Relaxed structures: P42/n Zr3Ge(100) on Fm-3m Al(100)

1 cell of Zr3Ge(100) on 8 of Al(100), with [001] along [011]; the film is strained by +3.0% and +1.6% in the plane and −1.8% along its normal. The learned potential PET-MAD placed the film on the substrate, for up to three pairs of terminations. DFT then relaxed up to 6 Å on each side of the interface, with the rest of the substrate held and the rest of the film rigid, and the same atoms of each slab alone.

The interface (48 Al, 12 Ge and 36 Zr atoms), relaxed in r2SCAN+rVV10:
96
Lattice="5.6254 0 0 0 11.2508 0 0 0 40.32" pbc="T T F"
Al 1.404 1.403 6.545
Al 4.217 1.403 6.545
Al 1.404 4.216 6.545
Al 4.217 4.216 6.545
Al 1.404 7.028 6.545
Al 4.217 7.028 6.545
Al 1.404 9.841 6.545
Al 4.217 9.841 6.545
Al 2.81 2.811 8.575
Al 5.623 2.811 8.575
Al 2.81 5.624 8.575
Al 5.623 5.624 8.575
Al 2.81 8.436 8.575
Al 5.623 8.436 8.575
Al 2.81 11.249 8.575
Al 5.623 11.249 8.575
Al 1.406 1.406 10.588
Al 4.219 1.406 10.588
Al 1.406 4.219 10.588
Al 4.219 4.219 10.588
Al 1.406 7.031 10.588
Al 4.219 7.031 10.588
Al 1.406 9.844 10.588
Al 4.219 9.844 10.588
Al 0.021 2.814 12.582
Al 2.814 2.842 12.584
Al 0.062 5.616 12.62
Al 2.82 5.599 12.578
Al 0 8.464 12.622
Al 2.761 11.247 12.635
Al 2.751 8.444 12.674
Al 5.604 11.237 12.689
Al 4.247 7 14.43
Al 1.248 1.517 14.642
Al 4.045 1.494 14.575
Al 4.59 4.145 14.689
Al 1.737 4.192 14.728
Al 4.067 9.848 14.66
Al 1.487 6.944 14.793
Al 1.266 9.76 14.929
Al 2.603 0.197 16.52
Al 5.284 0.283 16.528
Al 3.475 5.569 16.513
Al 5.236 8.095 16.515
Al 3.878 2.772 17.086
Al 0.403 4.783 17.066
Al 1.918 7.229 17.663
Al 1.191 2.044 18.038
Zr 1 9.923 18.332
Ge 3.8 9.237 18.515
Zr 2.51 4.665 18.999
Zr 3.649 0.701 19.144
Zr 5.034 6.7 19.088
Zr 5.144 3.441 19.913
Ge 0.697 0.697 20.227
Zr 2.221 7.913 20.377
Zr 4.971 9.532 21.055
Ge 1.012 5.426 21.174
Zr 2.253 2.665 21.384
Zr 3.801 5.578 21.846
Zr 2.046 10.544 22.225
Zr 4.923 1.482 22.507
Ge 3.422 8.181 22.964
Zr 0.633 7.478 23.108
Zr 0.659 4.305 23.695
Ge 3.429 3.562 23.837
Zr 4.854 10.3 24.296
Zr 2.052 1.19 24.564
Zr 3.8 6.162 24.931
Zr 2.185 9.084 25.384
Ge 1.041 6.323 25.632
Zr 5.01 2.277 25.735
Zr 2.284 3.834 26.503
Ge 0.63 11.045 26.608
Zr 5.106 8.283 26.859
Zr 3.493 11.21 27.306
Zr 5.243 4.926 27.671
Zr 2.445 7.069 27.944
Ge 3.867 2.559 28.402
Zr 1.012 1.815 28.542
Zr 1.025 9.912 29.126
Ge 3.896 9.162 29.252
Zr 2.43 4.668 29.833
Zr 5.187 6.768 30.064
Zr 3.506 0.5 30.367
Zr 5.022 3.377 30.927
Ge 0.657 0.684 31.053
Zr 2.283 7.89 31.15
Zr 5.04 9.467 31.942
Zr 2.18 2.715 32.25
Ge 0.992 5.357 32.214
Zr 3.755 5.601 32.716
Zr 2.209 10.478 32.963
Zr 4.689 1.228 33.161
Zr 0.83 7.554 33.817
Ge 3.534 8.12 33.849

The strained slab of P42/n Zr3Ge(100) alone (12 Ge and 36 Zr atoms), relaxed in r2SCAN+rVV10:
48
Lattice="5.6254 0 0 0 11.2508 0 0 0 28.8" pbc="T T F"
Ge 3.758 9.213 6.634
Zr 0.855 9.807 6.664
Zr 2.613 4.915 7.362
Zr 5.094 6.835 7.527
Zr 3.486 0.478 7.838
Zr 5.11 3.402 8.237
Ge 0.666 0.738 8.293
Zr 2.247 7.907 8.584
Zr 5.027 9.439 9.333
Ge 1.006 5.416 9.479
Zr 2.251 2.717 9.606
Zr 3.793 5.581 10.134
Zr 2.098 10.59 10.483
Zr 4.842 1.467 10.694
Ge 3.411 8.189 11.241
Zr 0.637 7.462 11.391
Zr 0.649 4.299 11.975
Ge 3.419 3.556 12.118
Zr 4.843 10.293 12.576
Zr 2.041 1.184 12.845
Zr 3.789 6.156 13.212
Zr 2.174 9.078 13.664
Ge 1.031 6.317 13.913
Zr 5 2.271 14.016
Zr 2.274 3.828 14.784
Ge 0.619 11.039 14.889
Zr 5.096 8.277 15.14
Zr 3.483 11.204 15.586
Zr 5.233 4.92 15.952
Zr 2.434 7.062 16.224
Ge 3.857 2.553 16.683
Zr 1.001 1.809 16.822
Zr 1.015 9.905 17.406
Ge 3.885 9.155 17.533
Zr 2.42 4.662 18.114
Zr 5.176 6.761 18.345
Zr 3.495 0.494 18.647
Zr 5.012 3.371 19.208
Ge 0.646 0.678 19.334
Zr 2.272 7.884 19.431
Zr 5.03 9.461 20.223
Zr 2.17 2.708 20.53
Ge 0.982 5.351 20.494
Zr 3.745 5.595 20.996
Zr 2.198 10.472 21.244
Zr 4.678 1.222 21.442
Zr 0.82 7.548 22.098
Ge 3.523 8.114 22.129

The interface (48 Al, 12 Ge and 36 Zr atoms), relaxed in r2SCAN+rVV10:
96
Lattice="5.6254 0 0 0 11.2508 0 0 0 40.32" pbc="T T F"
Al 1.404 1.403 6.61
Al 4.217 1.403 6.61
Al 1.404 4.216 6.61
Al 4.217 4.216 6.61
Al 1.404 7.028 6.61
Al 4.217 7.028 6.61
Al 1.404 9.841 6.61
Al 4.217 9.841 6.61
Al 2.81 2.811 8.64
Al 5.623 2.811 8.64
Al 2.81 5.624 8.64
Al 5.623 5.624 8.64
Al 2.81 8.436 8.64
Al 5.623 8.436 8.64
Al 2.81 11.249 8.64
Al 5.623 11.249 8.64
Al 1.406 1.406 10.654
Al 4.219 1.406 10.654
Al 1.406 4.219 10.654
Al 4.219 4.219 10.654
Al 1.406 7.031 10.654
Al 4.219 7.031 10.654
Al 1.406 9.844 10.654
Al 4.219 9.844 10.654
Al 2.787 2.796 12.672
Al 5.615 2.787 12.656
Al 0.012 5.681 12.68
Al 2.786 5.673 12.704
Al 0.029 8.448 12.693
Al 2.808 8.461 12.724
Al 2.773 11.189 12.682
Al 5.611 11.196 12.657
Al 4.158 1.252 14.583
Al 1.366 4.251 14.643
Al 4.232 4.266 14.554
Al 1.308 1.237 14.699
Al 4.229 7.178 14.716
Al 1.428 7.685 15.022
Al 5 9.787 15.019
Al 1.943 10.27 16.118
Al 2.869 2.719 16.383
Al 2.813 5.621 16.438
Al 5.469 2.843 16.502
Al 0.127 5.889 16.575
Al 4.373 0.107 17.023
Al 3.212 8.062 17.338
Al 0.198 8.75 17.696
Al 1.276 1.121 17.922
Zr 1.523 3.929 18.471
Zr 4.238 5.439 18.855
Zr 2.554 10.217 19.043
Zr 4.123 2.105 19.114
Zr 1.464 6.763 19.532
Ge 5.326 10.732 19.646
Zr 4.18 8.189 20.365
Ge 0.075 4.041 20.709
Zr 1.286 1.371 20.819
Zr 2.88 4.234 21.306
Zr 1.116 9.25 21.725
Zr 3.923 0.18 21.922
Ge 2.522 6.879 22.309
Zr 5.358 6.198 22.479
Zr 5.337 2.965 23.178
Ge 2.483 2.253 23.274
Zr 3.926 8.998 23.703
Zr 1.124 11.139 23.972
Zr 2.872 4.86 24.339
Zr 1.257 7.783 24.791
Ge 0.114 5.021 25.039
Zr 4.082 0.976 25.142
Zr 1.356 2.533 25.911
Ge 5.327 9.743 26.016
Zr 4.178 6.982 26.267
Zr 2.566 9.909 26.713
Zr 4.315 3.625 27.078
Zr 1.517 5.767 27.351
Ge 2.939 1.258 27.81
Zr 0.084 0.514 27.949
Zr 0.081 8.627 28.543
Ge 2.94 7.888 28.687
Zr 1.494 3.369 29.131
Zr 4.238 5.491 29.405
Zr 2.573 10.453 29.802
Zr 4.063 2.085 30.397
Ge 5.333 10.604 30.448
Zr 1.308 6.622 30.554
Ge 0.039 4.128 31.412
Zr 4.081 8.098 31.371
Zr 1.219 1.342 31.663
Zr 2.79 4.409 32.233
Zr 1.205 9.179 32.369
Zr 3.931 11.146 32.697
Zr 5.452 6.115 33.304
Ge 2.502 6.913 33.29
Ge 2.857 2.152 33.718
Zr 5.497 2.91 33.774

The strained slab of P42/n Zr3Ge(100) alone (12 Ge and 36 Zr atoms), relaxed in r2SCAN+rVV10:
48
Lattice="5.6254 0 0 0 11.2508 0 0 0 28.8" pbc="T T F"
Zr 1.723 3.634 6.781
Zr 4.195 5.433 7.02
Zr 2.575 10.375 7.388
Zr 4.182 2.043 7.659
Ge 5.322 10.626 7.762
Zr 1.41 6.633 7.927
Zr 4.129 8.14 8.66
Ge 0.117 4.091 8.91
Zr 1.304 1.365 9.009
Zr 2.895 4.251 9.56
Zr 1.18 9.254 9.918
Zr 3.909 0.16 10.156
Ge 2.528 6.864 10.615
Zr 5.382 6.164 10.757
Zr 5.353 2.96 11.407
Ge 2.494 2.244 11.527
Zr 3.941 8.988 11.973
Zr 1.139 11.129 12.242
Zr 2.887 4.85 12.609
Zr 1.272 7.772 13.061
Ge 0.128 5.011 13.309
Zr 4.097 0.965 13.413
Zr 1.371 2.522 14.181
Ge 5.342 9.733 14.286
Zr 4.193 6.971 14.537
Zr 2.58 9.898 14.983
Zr 4.33 3.614 15.349
Zr 1.532 5.757 15.621
Ge 2.954 1.247 16.08
Zr 0.099 0.503 16.219
Zr 0.096 8.617 16.813
Ge 2.955 7.878 16.957
Zr 1.509 3.358 17.401
Zr 4.253 5.481 17.675
Zr 2.588 10.442 18.072
Zr 4.078 2.074 18.667
Ge 5.348 10.593 18.718
Zr 1.322 6.611 18.824
Zr 4.095 8.088 19.641
Ge 0.054 4.117 19.683
Zr 1.234 1.332 19.933
Zr 2.805 4.399 20.503
Zr 1.22 9.169 20.639
Zr 3.946 11.135 20.967
Zr 5.467 6.104 21.575
Ge 2.517 6.902 21.56
Ge 2.872 2.142 21.988
Zr 5.511 2.899 22.044

The interface (48 Al, 12 Ge and 36 Zr atoms), relaxed in r2SCAN+rVV10:
96
Lattice="5.6254 0 0 0 11.2508 0 0 0 40.32" pbc="T T F"
Al 1.404 1.403 6.652
Al 4.217 1.403 6.652
Al 1.404 4.216 6.652
Al 4.217 4.216 6.652
Al 1.404 7.028 6.652
Al 4.217 7.028 6.652
Al 1.404 9.841 6.652
Al 4.217 9.841 6.652
Al 2.81 2.811 8.681
Al 5.623 2.811 8.681
Al 2.81 5.624 8.681
Al 5.623 5.624 8.681
Al 2.81 8.436 8.681
Al 5.623 8.436 8.681
Al 2.81 11.249 8.681
Al 5.623 11.249 8.681
Al 1.406 1.406 10.695
Al 4.219 1.406 10.695
Al 1.406 4.219 10.695
Al 4.219 4.219 10.695
Al 1.406 7.031 10.695
Al 4.219 7.031 10.695
Al 1.406 9.844 10.695
Al 4.219 9.844 10.695
Al 2.809 2.787 12.698
Al 5.619 2.804 12.667
Al 0.02 5.637 12.694
Al 2.821 5.63 12.688
Al 0.004 8.476 12.77
Al 2.811 8.477 12.809
Al 2.788 11.227 12.768
Al 5.613 11.221 12.782
Al 1.285 1.431 14.708
Al 4.203 1.439 14.681
Al 1.435 4.165 14.664
Al 4.276 4.194 14.668
Al 1.411 6.98 14.691
Al 4.257 7.029 14.753
Al 4.265 9.897 14.925
Al 1.421 9.797 15.062
Al 2.856 5.509 16.532
Al 2.765 0.455 16.61
Al 0.042 5.186 16.802
Al 5.624 8.06 16.812
Al 2.897 8.161 16.835
Al 4.164 2.835 16.992
Al 0.436 1.283 17.962
Ge 4.4 10.386 18.092
Al 2.089 3.754 18.252
Zr 1.485 9.9 18.396
Zr 1.407 6.572 18.883
Ge 4.215 5.863 19.061
Zr 2.964 1.373 19.433
Zr 5.418 3.399 19.745
Zr 3.945 8.449 19.963
Zr 5.524 0.034 20.637
Ge 1.09 8.597 20.799
Zr 2.647 4.558 20.955
Ge 1.451 2.057 21.732
Zr 5.398 6.149 21.658
Zr 2.635 10.563 22.021
Zr 4.202 2.235 22.468
Zr 2.446 7.191 22.831
Zr 5.308 9.351 23.126
Ge 3.846 4.835 23.565
Zr 1.079 4.088 23.706
Zr 1.076 0.955 24.298
Ge 3.846 0.212 24.441
Zr 5.271 6.95 24.899
Zr 2.469 9.091 25.168
Zr 4.217 2.812 25.535
Zr 2.602 5.734 25.987
Ge 1.458 2.973 26.235
Zr 5.427 10.178 26.338
Zr 2.701 0.484 27.106
Ge 1.046 7.695 27.212
Zr 5.523 4.933 27.462
Zr 3.91 7.86 27.909
Zr 0.035 1.576 28.274
Zr 2.862 3.719 28.547
Ge 4.305 10.465 28.994
Zr 1.426 9.744 29.134
Zr 1.427 6.547 29.767
Ge 4.285 5.809 29.891
Zr 2.923 1.323 30.4
Zr 5.598 3.409 30.61
Zr 3.929 8.431 30.936
Zr 5.475 0.038 31.553
Ge 1.07 8.595 31.646
Zr 2.68 4.492 31.832
Zr 5.415 6.099 32.557
Ge 1.498 2.053 32.757
Zr 2.642 10.645 32.845
Zr 4.271 2.302 33.196
Zr 2.668 7.283 33.522
Zr 5.051 9.019 33.762

The strained slab of P42/n Zr3Ge(100) alone (12 Ge and 36 Zr atoms), relaxed in r2SCAN+rVV10:
48
Lattice="5.6254 0 0 0 11.2508 0 0 0 28.8" pbc="T T F"
Zr 1.23 9.836 6.794
Ge 3.869 10.485 6.868
Ge 4.304 5.775 7.212
Zr 1.356 6.569 7.22
Zr 2.875 1.575 7.818
Zr 5.574 3.475 8.14
Zr 3.986 8.239 8.326
Zr 5.547 0.096 8.908
Ge 1.099 8.563 9.116
Zr 2.7 4.585 9.153
Zr 5.463 6.075 9.964
Ge 1.48 2.078 10.081
Zr 2.701 10.595 10.152
Zr 4.251 2.228 10.727
Zr 2.524 7.191 11.127
Zr 5.272 9.345 11.399
Ge 3.847 4.818 11.847
Zr 1.081 4.07 11.988
Zr 1.078 0.938 12.58
Ge 3.848 0.195 12.722
Zr 5.272 6.932 13.181
Zr 2.47 9.074 13.45
Zr 4.218 2.795 13.816
Zr 2.603 5.717 14.269
Ge 1.46 2.956 14.517
Zr 5.429 10.161 14.62
Zr 2.703 0.467 15.388
Ge 1.048 7.678 15.494
Zr 5.525 4.916 15.744
Zr 3.912 7.843 16.191
Zr 0.036 1.559 16.556
Zr 2.863 3.701 16.829
Ge 4.306 10.448 17.276
Zr 1.428 9.726 17.416
Zr 1.428 6.53 18.049
Ge 4.287 5.792 18.173
Zr 2.924 1.305 18.682
Zr 5.6 3.392 18.892
Zr 3.931 8.414 19.218
Zr 5.476 0.02 19.835
Ge 1.072 8.577 19.928
Zr 2.682 4.475 20.114
Zr 5.416 6.082 20.839
Ge 1.499 2.036 21.038
Zr 2.644 10.628 21.127
Zr 4.273 2.285 21.478
Zr 2.669 7.266 21.804
Zr 5.053 9.002 22.044
